Relaxed structures: Fm-3m NbN(100) on I-4 BPO4(100)

6 cells of NbN(100) on 2 of BPO4(100), with [001] along [010]; the film is strained by +0.6% and −2.2% in the plane and +0.6% along its normal. The learned potential PET-MAD placed the film on the substrate, for up to three pairs of terminations. DFT then relaxed up to 6 Å on each side of the interface, with the rest of the substrate held and the rest of the film rigid, and the same atoms of each slab alone.

The strained slab of Fm-3m NbN(100) alone (36 N and 36 Nb atoms), relaxed in r2SCAN+rVV10:
72
Lattice="4.3084 0 0 0 13.2969 0 0 0 25.6" pbc="T T F"
N 3.602 1.244 7.107
N 1.448 3.496 7.108
N 3.603 5.677 7.106
N 1.448 7.928 7.108
N 3.603 10.109 7.106
N 1.448 12.361 7.109
Nb 1.448 1.304 7.45
Nb 3.602 3.44 7.449
Nb 1.448 5.735 7.45
Nb 3.603 7.872 7.449
Nb 1.448 10.167 7.45
Nb 3.603 12.304 7.449
Nb 3.602 1.396 9.419
Nb 1.447 3.331 9.418
Nb 3.601 5.828 9.419
Nb 1.447 7.764 9.418
Nb 3.602 10.261 9.419
Nb 1.446 12.196 9.418
N 1.447 1.11 9.529
N 3.601 3.617 9.533
N 1.447 5.543 9.529
N 3.601 8.049 9.533
N 1.448 9.975 9.529
N 3.6 12.482 9.533
N 3.599 1.412 11.649
N 1.444 3.356 11.649
N 3.601 5.844 11.648
N 1.445 7.788 11.649
N 3.599 10.276 11.649
N 1.445 12.22 11.649
Nb 1.445 1.139 11.757
Nb 3.598 3.633 11.766
Nb 1.447 5.571 11.758
Nb 3.599 8.065 11.766
Nb 1.445 10.003 11.757
Nb 3.599 12.498 11.766
N 1.453 1.242 13.893
Nb 3.607 1.242 13.893
Nb 1.453 3.458 13.893
N 3.607 3.458 13.893
N 1.453 5.674 13.893
Nb 3.607 5.674 13.893
Nb 1.453 7.89 13.893
N 3.607 7.89 13.893
N 1.453 10.107 13.893
Nb 3.607 10.107 13.893
Nb 1.453 12.323 13.893
N 3.607 12.323 13.893
N 3.608 1.246 16.061
N 1.454 3.462 16.061
N 3.608 5.678 16.061
N 1.454 7.894 16.061
N 3.608 10.11 16.061
N 1.454 12.327 16.061
Nb 1.455 1.246 16.261
Nb 3.61 3.463 16.261
Nb 1.455 5.679 16.261
Nb 3.61 7.895 16.261
Nb 1.455 10.111 16.261
Nb 3.61 12.327 16.261
Nb 3.616 1.242 18.186
Nb 1.461 3.458 18.186
Nb 3.616 5.674 18.186
Nb 1.461 7.891 18.186
Nb 3.616 10.107 18.186
Nb 1.461 12.323 18.186
N 1.462 1.244 18.468
N 3.616 3.46 18.468
N 1.462 5.676 18.468
N 3.616 7.892 18.468
N 1.462 10.108 18.468
N 3.616 12.324 18.468
